Relaxed structures: Pnma SrY2O4(001) on Fd-3m C(110)

1 cell of SrY2O4(001) on 4 of C(110), with [010] along [001]; the film is strained by +4.5% and +0.4% in the plane and −1.9% along its normal. The learned potential PET-MAD placed the film on the substrate, for up to three pairs of terminations. DFT then relaxed up to 6 Å on each side of the interface, with the rest of the substrate held and the rest of the film rigid, and the same atoms of each slab alone.

The interface (88 C, 8 H, 32 O, 8 Sr and 16 Y atoms), relaxed in r2SCAN+rVV10:
152
Lattice="0 3.5588 0 -10.0658 0 0 0 0 50.4" pbc="T T F"
H -7.551 1.197 6.688
H -5.034 1.197 6.688
H -2.518 1.197 6.688
H -0.001 1.197 6.688
H -8.808 3.25 6.689
H -6.292 3.25 6.689
H -3.775 3.25 6.689
H -1.259 3.25 6.689
C -7.55 1.797 7.6
C -5.033 1.797 7.6
C -2.517 1.797 7.6
C 0 1.797 7.6
C -8.808 2.65 7.6
C -6.291 2.65 7.6
C -3.775 2.65 7.6
C -1.258 2.65 7.6
C -8.808 0.003 8.828
C -6.292 0.003 8.828
C -3.775 0.003 8.828
C -1.259 0.003 8.828
C -7.55 0.886 8.829
C -5.033 0.886 8.829
C -2.517 0.886 8.829
C 0 0.886 8.829
C -7.549 1.778 10.084
C -5.033 1.778 10.084
C -2.516 1.778 10.084
C 0 1.778 10.084
C -8.808 2.669 10.084
C -6.292 2.669 10.084
C -3.775 2.669 10.084
C -1.259 2.669 10.084
C -8.808 0 11.338
C -6.291 0 11.338
C -3.775 0 11.338
C -1.258 0 11.338
C -7.549 0.89 11.338
C -5.033 0.89 11.338
C -2.517 0.89 11.338
C 0 0.89 11.338
C -7.549 1.779 12.597
C -5.033 1.779 12.597
C -2.517 1.779 12.597
C 0 1.779 12.597
C -8.808 2.669 12.597
C -6.291 2.669 12.597
C -3.775 2.669 12.597
C -1.258 2.669 12.597
C -8.808 0 13.855
C -6.291 0 13.855
C -3.775 0 13.855
C -1.258 0 13.855
C -7.549 0.89 13.855
C -5.033 0.89 13.855
C -2.517 0.89 13.855
C 0 0.89 13.855
C -7.549 1.779 15.113
C -5.033 1.779 15.113
C -2.517 1.779 15.113
C 0 1.779 15.113
C -8.808 2.669 15.113
C -6.291 2.669 15.113
C -3.775 2.669 15.113
C -1.258 2.669 15.113
C -8.808 0 16.371
C -6.291 0 16.371
C -3.775 0 16.371
C -1.258 0 16.371
C -7.549 0.89 16.371
C -5.033 0.89 16.371
C -2.517 0.89 16.371
C 0 0.89 16.371
C -10.063 1.786 17.615
C -7.548 1.777 17.63
C -5.037 1.781 17.625
C -2.522 1.785 17.62
C -8.802 2.668 17.635
C -6.295 2.668 17.641
C -3.782 2.667 17.627
C -1.259 2.666 17.63
C -8.803 0.008 18.894
C -6.295 0.035 18.931
C -3.779 0.024 18.901
C -1.262 0.031 18.902
C -10.06 0.864 18.899
C -7.554 0.878 18.923
C -5.033 0.861 18.916
C -2.526 0.859 18.904
C -2.536 1.896 19.937
C -5.028 1.894 19.97
C -0.031 1.873 19.961
C -1.268 2.562 20.044
C -7.521 1.843 20.064
C -6.287 2.571 20.06
C -3.775 2.598 20.063
C -8.816 2.643 20.172
O -8.878 3.304 21.417
Sr -1.124 3.26 22.59
Y -7.923 1.422 22.71
Y -4.532 3.143 22.754
O -5.766 1.364 22.897
O -2.885 1.397 23.053
O -9.937 1.441 23.832
O -7.58 3.192 24.163
O -4.344 3.167 24.951
Y -2.845 1.405 25.312
Y -9.408 3.183 25.402
Sr -6.146 1.383 25.59
O -1.517 3.186 26.002
O -8.819 1.407 26.553
O -3.752 1.398 27.317
O -6.517 3.187 27.804
Sr -1.104 1.397 28.109
Y -7.833 1.399 28.538
Y -4.362 3.181 28.512
O -9.377 3.187 28.906
O -2.342 3.174 29.614
O -4.894 1.409 30.05
O -7.927 1.399 30.759
Y -9.469 3.186 31.127
Y -2.875 1.403 31.153
Sr -6.131 3.187 31.556
O -0.721 1.397 31.865
O -3.493 3.187 32.344
O -8.522 3.188 33.153
O -5.755 1.396 33.634
Sr -1.099 3.191 33.944
Y -7.908 1.403 34.344
Y -4.437 3.183 34.372
O -2.895 1.398 34.739
O -9.93 1.412 35.448
O -7.375 3.175 35.884
O -4.344 3.186 36.593
Y -2.8 1.397 36.961
Y -9.394 3.18 36.986
Sr -6.138 1.398 37.389
O -1.484 3.187 37.696
O -8.783 1.397 38.18
O -3.752 1.398 38.985
O -6.574 3.177 39.443
Sr -1.192 1.4 39.858
Y -4.374 3.177 40.138
Y -7.832 1.397 40.212
O -9.375 3.177 40.576
O -2.422 3.177 41.212
O -5.07 1.397 41.597
O -7.987 1.396 42.597
Y -9.686 3.176 42.686
Y -3.022 1.397 42.893
Sr -6.117 3.175 43.03
O -0.795 1.397 43.103
O -3.906 3.176 43.796

The strained slab of Pnma SrY2O4(001) alone (32 O, 8 Sr and 16 Y atoms), relaxed in r2SCAN+rVV10:
56
Lattice="0 3.5588 0 -10.0658 0 0 0 0 35.84" pbc="T T F"
O -8.888 3.164 6.892
O -5.792 1.383 7.566
Sr -1.03 3.163 7.663
Y -8.015 1.384 7.806
Y -4.612 3.163 7.966
O -2.92 1.384 8.063
O -10.046 1.384 9.074
O -7.43 3.163 9.475
O -4.322 3.163 10.076
Y -2.782 1.384 10.445
Y -9.378 3.164 10.553
Sr -6.179 1.383 10.828
O -1.519 3.163 11.18
O -8.814 1.385 11.73
O -3.717 1.381 12.471
O -6.483 3.171 12.957
Sr -1.069 1.38 13.263
Y -7.798 1.382 13.691
Y -4.327 3.164 13.665
O -9.342 3.17 14.06
O -2.307 3.157 14.768
O -4.86 1.392 15.203
O -7.892 1.382 15.912
Y -2.84 1.386 16.306
Y -9.435 3.17 16.28
Sr -6.096 3.171 16.709
O -0.687 1.38 17.019
O -3.458 3.171 17.497
O -8.488 3.171 18.306
O -5.72 1.38 18.787
Sr -1.065 3.175 19.097
Y -7.873 1.386 19.498
Y -4.403 3.167 19.525
O -2.861 1.381 19.893
O -9.895 1.395 20.601
O -7.34 3.158 21.037
O -4.31 3.17 21.746
Y -2.765 1.38 22.114
Y -9.36 3.163 22.14
Sr -6.103 1.381 22.542
O -1.449 3.17 22.85
O -8.748 1.38 23.334
O -3.717 1.381 24.138
O -6.539 3.16 24.596
Sr -1.157 1.383 25.012
Y -4.34 3.16 25.291
Y -7.797 1.38 25.365
O -9.34 3.16 25.73
O -2.388 3.16 26.365
O -5.036 1.38 26.75
O -7.952 1.379 27.751
Y -9.651 3.16 27.84
Y -2.987 1.381 28.046
Sr -6.082 3.159 28.183
O -0.76 1.38 28.256
O -3.871 3.16 28.949
